Relaxed structures: Pnma Ca3AsN(110) on Pnnm RuSb2(010)

1 cell of Ca3AsN(110) on 4 of RuSb2(010), with [001] along [001]; the film is strained by +2.6% and −4.4% in the plane and +1.0% along its normal. The learned potential PET-MAD placed the film on the substrate, for up to three pairs of terminations. DFT then relaxed up to 6 Å on each side of the interface, with the rest of the substrate held and the rest of the film rigid, and the same atoms of each slab alone.

The interface (18 As, 54 Ca, 18 N, 28 Ru and 56 Sb atoms), relaxed in r2SCAN+rVV10:
174
Lattice="6.4025 0 0 0 11.9198 0 0 0 61.44" pbc="T T F"
Sb 1.6 4.1 6.566
Sb 4.801 4.1 6.566
Sb 1.6 10.06 6.566
Sb 4.801 10.06 6.566
Ru 0.001 5.875 7.704
Ru 3.203 5.875 7.704
Ru 0.001 11.835 7.704
Ru 3.203 11.835 7.704
Sb 1.603 1.877 8.481
Sb 4.805 1.877 8.481
Sb 1.603 7.837 8.481
Sb 4.805 7.837 8.481
Sb 3.2 4.862 10.008
Sb 6.401 4.862 10.008
Sb 3.2 10.822 10.008
Sb 6.401 10.822 10.008
Ru 1.598 2.97 10.923
Ru 4.799 2.97 10.923
Ru 1.598 8.929 10.923
Ru 4.799 8.929 10.923
Sb 0 1.085 11.875
Sb 3.201 1.085 11.875
Sb 0 7.045 11.875
Sb 3.201 7.045 11.875
Sb 1.601 4.065 13.327
Sb 4.802 4.065 13.327
Sb 1.601 10.025 13.327
Sb 4.802 10.025 13.327
Ru 0 0 14.275
Ru 3.201 0 14.275
Ru 0 5.96 14.275
Ru 3.201 5.96 14.275
Sb 1.601 1.895 15.223
Sb 4.802 1.895 15.223
Sb 1.601 7.855 15.223
Sb 4.802 7.855 15.223
Sb 0 4.875 16.675
Sb 3.201 4.875 16.675
Sb 0 10.835 16.675
Sb 3.201 10.835 16.675
Ru 1.601 2.98 17.623
Ru 4.802 2.98 17.623
Ru 1.601 8.94 17.623
Ru 4.802 8.94 17.623
Sb 0 1.085 18.571
Sb 3.201 1.085 18.571
Sb 0 7.045 18.571
Sb 3.201 7.045 18.571
Sb 1.601 4.065 20.024
Sb 4.802 4.065 20.024
Sb 1.601 10.025 20.024
Sb 4.802 10.025 20.024
Ru 0 0 20.971
Ru 3.201 0 20.971
Ru 0 5.96 20.971
Ru 3.201 5.96 20.971
Sb 1.601 1.895 21.919
Sb 4.802 1.895 21.919
Sb 1.601 7.855 21.919
Sb 4.802 7.855 21.919
Sb 0 4.875 23.372
Sb 3.201 4.875 23.372
Sb 0 10.835 23.372
Sb 3.201 10.835 23.372
Ru 1.601 3.002 24.34
Ru 4.8 2.996 24.342
Ru 4.799 8.949 24.33
Ru 1.608 8.956 24.324
Sb 3.205 1.1 25.221
Sb 6.394 1.097 25.237
Sb 6.4 7.076 25.225
Sb 3.205 7.074 25.254
Sb 1.614 4.229 26.677
Sb 1.612 10.047 26.721
Sb 4.801 10.011 26.74
Sb 4.79 4.123 26.756
Ru 3.245 0.044 27.538
Ru 6.384 0.028 27.535
Ru 3.243 6.08 27.608
Ru 6.393 6.083 27.561
Sb 1.593 1.904 28.384
Sb 1.564 7.875 28.735
Sb 4.822 1.734 28.754
Sb 4.813 7.83 28.877
Ca 5.694 4.462 29.96
Ca 3.012 11.608 30.693
As 1.525 2.669 30.816
Ca 2.725 5.538 30.777
N 4.588 4.742 31.811
N 1.581 10.594 31.957
Ca 6.318 9.191 32.183
Ca 0.996 0.589 33.028
Ca 3.396 3.115 33.042
Ca 0.102 3.97 33.115
As 1.565 6.628 33.237
As 4.496 0.425 33.342
Ca 4.589 6.473 33.325
Ca 2.914 9.64 33.51
N 1.502 2.613 34.435
N 4.834 8.561 34.384
Ca 0.244 7.685 35.582
Ca 5.082 10.608 35.7
Ca 6.114 1.96 35.791
Ca 1.806 4.602 35.825
As 4.831 4.671 35.798
Ca 2.922 1.26 35.87
Ca 3.422 7.588 36.135
As 1.689 10.44 36.137
N 4.797 0.623 37.222
N 1.596 6.582 37.222
Ca 6.174 5.579 38.314
As 1.549 2.702 38.486
Ca 0.235 11.857 38.513
Ca 4.591 2.591 38.634
Ca 1.392 8.598 38.567
As 4.751 8.487 38.718
Ca 3.435 11.252 38.692
Ca 2.971 5.604 38.892
N 4.797 4.606 39.985
N 1.596 10.566 39.983
Ca 0.22 3.598 41.073
As 4.848 0.731 41.247
Ca 5.004 6.621 41.327
Ca 6.158 9.881 41.276
Ca 1.804 0.616 41.395
As 1.648 6.505 41.478
Ca 2.957 9.271 41.45
Ca 3.422 3.634 41.657
N 1.596 2.628 42.745
N 4.797 8.589 42.745
Ca 6.174 1.625 43.837
Ca 0.235 7.903 44.036
As 1.549 10.668 44.008
Ca 1.392 4.644 44.089
As 4.751 4.533 44.24
Ca 3.435 7.298 44.215
Ca 4.591 10.557 44.157
Ca 2.971 1.65 44.415
N 4.797 0.652 45.507
N 1.596 6.612 45.506
Ca 0.22 11.564 46.596
Ca 5.004 2.667 46.85
Ca 6.158 5.927 46.799
As 4.848 8.697 46.77
Ca 1.804 8.582 46.918
As 1.648 2.551 47.001
Ca 2.957 5.317 46.973
Ca 3.422 11.6 47.18
N 4.797 4.635 48.267
N 1.596 10.594 48.268
Ca 6.174 9.591 49.36
As 1.549 6.714 49.531
Ca 1.395 0.649 49.622
Ca 0.235 3.949 49.559
As 4.754 0.587 49.691
Ca 3.444 3.285 49.68
Ca 4.575 6.565 49.792
Ca 2.94 9.516 49.921
N 1.644 2.641 50.952
N 4.745 8.628 51.127
Ca 0.314 7.676 52.085
Ca 6.156 2.104 52.209
Ca 4.897 10.767 52.221
As 4.974 4.819 52.336
As 1.521 10.559 52.288
Ca 1.991 4.628 52.377
Ca 2.885 1.282 52.484
Ca 3.434 7.649 52.974
N 1.616 6.581 53.559
N 4.892 0.773 53.7
Ca 0.35 0.026 54.696
Ca 4.455 2.572 54.941
As 1.411 2.72 54.856
Ca 0.41 5.492 54.888

The strained slab of Pnma Ca3AsN(110) alone (18 As, 54 Ca and 18 N atoms), relaxed in r2SCAN+rVV10:
90
Lattice="6.4025 0 0 0 11.9198 0 0 0 38.4" pbc="T T F"
As 1.772 2.557 7.048
Ca 5.106 2.671 7.024
Ca 2.785 11.73 7.056
Ca 2.816 5.237 7.235
N 4.684 4.512 8.227
N 1.58 10.625 8.379
Ca 6.087 9.647 8.955
Ca 0.298 3.996 9.441
As 4.633 0.504 9.571
Ca 1.232 0.678 9.568
As 1.688 6.613 9.64
Ca 4.718 6.451 9.7
Ca 3.432 3.222 9.76
Ca 2.827 9.508 9.885
N 4.847 8.608 10.768
N 1.541 2.631 10.968
Ca 0.25 7.691 12.01
Ca 6.108 2.034 12.243
As 4.853 4.733 12.214
Ca 5.025 10.655 12.154
Ca 1.794 4.642 12.325
Ca 2.88 1.305 12.44
As 1.675 10.475 12.493
Ca 3.428 7.625 12.569
N 4.803 0.66 13.656
N 1.602 6.619 13.656
Ca 6.18 5.616 14.748
As 1.555 2.739 14.92
Ca 0.241 11.893 14.947
Ca 1.398 8.634 15.001
Ca 4.596 2.628 15.068
Ca 3.441 11.289 15.126
As 4.757 8.524 15.152
Ca 2.977 5.64 15.326
N 4.803 4.643 16.419
N 1.601 10.602 16.418
Ca 0.226 3.635 17.507
As 4.854 0.768 17.681
Ca 6.164 9.918 17.71
Ca 1.81 0.653 17.829
Ca 5.01 6.658 17.761
As 1.654 6.541 17.913
Ca 2.963 9.308 17.884
Ca 3.428 3.671 18.091
N 1.602 2.665 19.179
N 4.803 8.625 19.179
Ca 6.18 1.662 20.271
As 1.555 10.705 20.443
Ca 1.398 4.68 20.523
Ca 0.241 7.939 20.47
Ca 3.441 7.335 20.648
Ca 4.596 10.594 20.591
As 4.757 4.57 20.674
Ca 2.977 1.686 20.849
N 4.803 0.689 21.941
N 1.601 6.648 21.94
Ca 0.226 11.6 23.029
Ca 6.164 5.964 23.233
As 4.854 8.733 23.204
Ca 5.01 2.704 23.284
As 1.654 2.587 23.435
Ca 2.963 5.354 23.407
Ca 1.81 8.618 23.352
Ca 3.428 11.636 23.614
N 4.803 4.671 24.702
N 1.602 10.631 24.702
Ca 6.18 9.628 25.794
Ca 0.241 3.985 25.993
As 1.555 6.751 25.965
As 4.76 0.624 26.125
Ca 1.401 0.685 26.056
Ca 3.45 3.321 26.114
Ca 4.581 6.602 26.226
Ca 2.946 9.553 26.355
N 1.649 2.678 27.386
N 4.751 8.665 27.561
Ca 0.32 7.713 28.519
Ca 6.162 2.14 28.643
As 1.527 10.595 28.722
Ca 4.903 10.803 28.655
Ca 1.997 4.664 28.811
As 4.98 4.856 28.77
Ca 2.891 1.319 28.918
Ca 3.44 7.685 29.407
N 1.622 6.618 29.992
N 4.898 0.81 30.134
Ca 0.356 0.063 31.13
As 1.417 2.756 31.29
Ca 0.416 5.528 31.322
Ca 4.461 2.609 31.375

The interface (18 As, 54 Ca, 18 N, 28 Ru and 56 Sb atoms), relaxed in r2SCAN+rVV10:
174
Lattice="6.4025 0 0 0 11.9198 0 0 0 64" pbc="T T F"
Sb 1.6 4.1 7.699
Sb 4.801 4.1 7.699
Sb 1.6 10.06 7.699
Sb 4.801 10.06 7.699
Ru 0.001 5.875 8.838
Ru 3.203 5.875 8.838
Ru 0.001 11.835 8.838
Ru 3.203 11.835 8.838
Sb 1.603 1.877 9.614
Sb 4.805 1.877 9.614
Sb 1.603 7.837 9.614
Sb 4.805 7.837 9.614
Sb 3.2 4.862 11.141
Sb 6.401 4.862 11.141
Sb 3.2 10.822 11.141
Sb 6.401 10.822 11.141
Ru 1.598 2.97 12.056
Ru 4.799 2.97 12.056
Ru 1.598 8.929 12.056
Ru 4.799 8.929 12.056
Sb 0 1.085 13.008
Sb 3.201 1.085 13.008
Sb 0 7.045 13.008
Sb 3.201 7.045 13.008
Sb 1.601 4.065 14.46
Sb 4.802 4.065 14.46
Sb 1.601 10.025 14.46
Sb 4.802 10.025 14.46
Ru 0 0 15.408
Ru 3.201 0 15.408
Ru 0 5.96 15.408
Ru 3.201 5.96 15.408
Sb 1.601 1.895 16.356
Sb 4.802 1.895 16.356
Sb 1.601 7.855 16.356
Sb 4.802 7.855 16.356
Sb 0 4.875 17.808
Sb 3.201 4.875 17.808
Sb 0 10.835 17.808
Sb 3.201 10.835 17.808
Ru 1.601 2.98 18.756
Ru 4.802 2.98 18.756
Ru 1.601 8.94 18.756
Ru 4.802 8.94 18.756
Sb 0 1.085 19.704
Sb 3.201 1.085 19.704
Sb 0 7.045 19.704
Sb 3.201 7.045 19.704
Sb 1.601 4.065 21.157
Sb 4.802 4.065 21.157
Sb 1.601 10.025 21.157
Sb 4.802 10.025 21.157
Ru 0 0 22.105
Ru 3.201 0 22.105
Ru 0 5.96 22.105
Ru 3.201 5.96 22.105
Sb 1.601 1.895 23.052
Sb 4.802 1.895 23.052
Sb 1.601 7.855 23.052
Sb 4.802 7.855 23.052
Sb 0 4.875 24.505
Sb 3.201 4.875 24.505
Sb 0 10.835 24.505
Sb 3.201 10.835 24.505
Ru 1.612 2.982 25.464
Ru 4.804 2.999 25.455
Ru 1.597 8.959 25.475
Ru 4.801 8.963 25.48
Sb 0.008 7.062 26.342
Sb 0.007 1.116 26.373
Sb 3.21 1.111 26.375
Sb 3.191 7.058 26.368
Sb 4.796 10.192 27.829
Sb 1.63 4.037 27.875
Sb 4.838 4.097 27.85
Sb 1.597 10.08 27.906
Ru 0.103 5.996 28.641
Ru 0.018 0.141 28.73
Ru 3.14 0.116 28.72
Ru 3.186 5.996 28.664
Sb 4.849 7.821 29.498
Sb 4.799 1.921 29.866
Sb 1.661 7.731 29.895
Sb 1.616 1.862 30.045
Ca 0.56 10.482 31.201
Ca 0.069 5.291 31.644
Ca 3.691 11.17 31.624
As 5.012 8.378 31.948
N 1.967 10.423 32.833
N 5.088 4.357 32.997
Ca 3.341 3.056 33.281
As 5.018 0.337 34.085
Ca 4.565 6.265 34.076
Ca 0.542 8.807 34.107
Ca 1.544 0.223 34.263
Ca 3.621 9.564 34.255
As 1.642 6.071 34.357
Ca 0.007 3.371 34.526
N 1.928 2.275 35.402
N 5.081 8.242 35.514
Ca 3.755 1.326 36.538
Ca 2.201 4.298 36.734
As 1.955 10.311 36.81
Ca 0.069 6.868 36.899
Ca 3.263 7.566 36.853
Ca 5.355 10.198 36.91
Ca 0.542 1.296 37.165
As 5.204 4.141 37.159
N 5.119 0.29 38.253
N 1.918 6.25 38.253
Ca 3.294 11.207 39.345
Ca 3.758 5.564 39.544
As 5.072 8.33 39.516
Ca 4.915 2.305 39.597
As 1.872 2.195 39.748
Ca 0.556 4.96 39.722
Ca 1.711 8.219 39.665
Ca 0.092 11.231 39.923
N 5.119 4.273 41.014
N 1.917 10.234 41.015
Ca 3.743 9.225 42.103
Ca 3.279 3.589 42.307
As 1.969 6.359 42.277
Ca 2.125 0.329 42.358
Ca 5.327 6.243 42.426
As 5.171 0.212 42.509
Ca 0.078 2.979 42.481
Ca 0.542 9.261 42.688
N 1.918 2.296 43.775
N 5.119 8.256 43.776
Ca 3.294 7.253 44.868
As 5.072 4.376 45.039
Ca 3.758 1.61 45.067
Ca 4.915 10.271 45.12
Ca 0.556 1.006 45.245
Ca 1.711 4.265 45.188
As 1.872 10.161 45.271
Ca 0.092 7.277 45.446
N 5.119 0.319 46.537
N 1.917 6.28 46.538
Ca 3.743 5.271 47.626
As 1.969 2.405 47.8
Ca 3.279 11.555 47.83
Ca 5.327 2.289 47.948
Ca 2.125 8.295 47.881
As 5.171 8.178 48.032
Ca 0.078 10.944 48.003
Ca 0.542 5.307 48.211
N 5.119 4.302 49.299
N 1.918 10.262 49.298
Ca 3.294 3.299 50.391
As 5.072 0.422 50.562
Ca 4.889 6.29 50.616
Ca 0.526 8.98 50.64
Ca 3.758 9.576 50.59
As 1.874 6.157 50.716
Ca 1.781 0.254 50.852
Ca 0.138 3.283 51.012
N 5.097 8.291 51.922
N 1.96 2.271 52.292
Ca 0.323 7.247 53.142
Ca 4.148 1.667 53.2
As 1.975 10.07 53.21
As 5.074 4.545 53.252
Ca 3.524 7.349 53.411
Ca 5.201 10.263 53.367
Ca 2.036 4.425 53.489
Ca 0.95 0.873 54.009
N 5.291 0.345 54.629
N 1.609 6.368 54.836
Ca 6.094 5.687 55.782
Ca 1.819 8.343 55.867
As 5.064 8.433 55.906
Ca 4.687 11.248 56.365

The strained slab of Pnma Ca3AsN(110) alone (18 As, 54 Ca and 18 N atoms), relaxed in r2SCAN+rVV10:
90
Lattice="6.4025 0 0 0 11.9198 0 0 0 38.4" pbc="T T F"
Ca 5.592 5.318 6.612
As 5.186 8.121 7.011
Ca 2.032 8.198 7.088
Ca 4.165 10.859 7.195
N 2.237 10.185 8.128
N 4.978 4.295 8.343
Ca 2.909 3.781 9
Ca 1.838 0.204 9.514
Ca 0.302 9.235 9.531
Ca 5.087 6.292 9.615
As 5.17 0.086 9.708
As 1.886 6.494 9.746
Ca 6.099 2.964 9.798
Ca 3.492 9.278 9.824
N 1.88 2.364 10.672
N 5.159 8.264 11.004
Ca 3.716 1.368 11.986
Ca 2.039 4.383 12.146
As 1.962 10.345 12.247
Ca 3.387 7.522 12.347
Ca 5.33 10.275 12.345
As 5.179 4.228 12.446
Ca 0.177 7.09 12.383
Ca 0.553 1.327 12.582
N 5.13 0.321 13.67
N 1.928 6.282 13.669
Ca 3.305 11.238 14.762
As 5.083 8.361 14.933
Ca 4.925 2.337 15.014
Ca 3.769 5.596 14.961
Ca 0.566 4.991 15.139
Ca 1.722 8.25 15.082
As 1.882 2.226 15.165
Ca 0.102 11.262 15.34
N 5.129 4.304 16.431
N 1.928 10.265 16.432
Ca 3.753 9.257 17.52
Ca 3.289 3.62 17.723
As 1.979 6.39 17.694
Ca 2.135 0.36 17.774
Ca 5.337 6.274 17.842
As 5.181 0.244 17.926
Ca 0.088 3.01 17.897
Ca 0.553 9.292 18.105
N 1.928 2.328 19.192
N 5.13 8.287 19.193
Ca 3.305 7.284 20.284
Ca 3.769 1.641 20.483
As 5.083 4.407 20.456
Ca 4.925 10.302 20.537
Ca 1.722 4.296 20.605
Ca 0.566 1.037 20.662
As 1.882 10.192 20.688
Ca 0.102 7.308 20.863
N 5.129 0.35 21.954
N 1.928 6.311 21.955
Ca 3.753 5.303 23.043
As 1.979 2.436 23.217
Ca 3.289 11.586 23.246
Ca 2.135 8.326 23.297
Ca 5.337 2.321 23.365
As 5.181 8.209 23.449
Ca 0.088 10.976 23.42
Ca 0.553 5.338 23.627
N 5.13 4.333 24.715
N 1.928 10.293 24.715
Ca 3.305 3.33 25.807
As 5.083 0.453 25.979
Ca 4.9 6.321 26.033
Ca 3.769 9.607 26.006
As 1.884 6.188 26.133
Ca 0.537 9.011 26.057
Ca 1.791 0.285 26.268
Ca 0.148 3.314 26.429
N 5.107 8.322 27.339
N 1.97 2.302 27.709
Ca 4.159 1.698 28.617
Ca 0.333 7.278 28.559
As 1.986 10.101 28.626
As 5.084 4.576 28.668
Ca 3.535 7.38 28.828
Ca 5.211 10.294 28.784
Ca 2.046 4.456 28.906
Ca 0.96 0.904 29.425
N 5.301 0.376 30.046
N 1.62 6.399 30.252
Ca 6.104 5.718 31.198
Ca 1.829 8.374 31.284
As 5.074 8.464 31.322
Ca 4.698 11.279 31.782
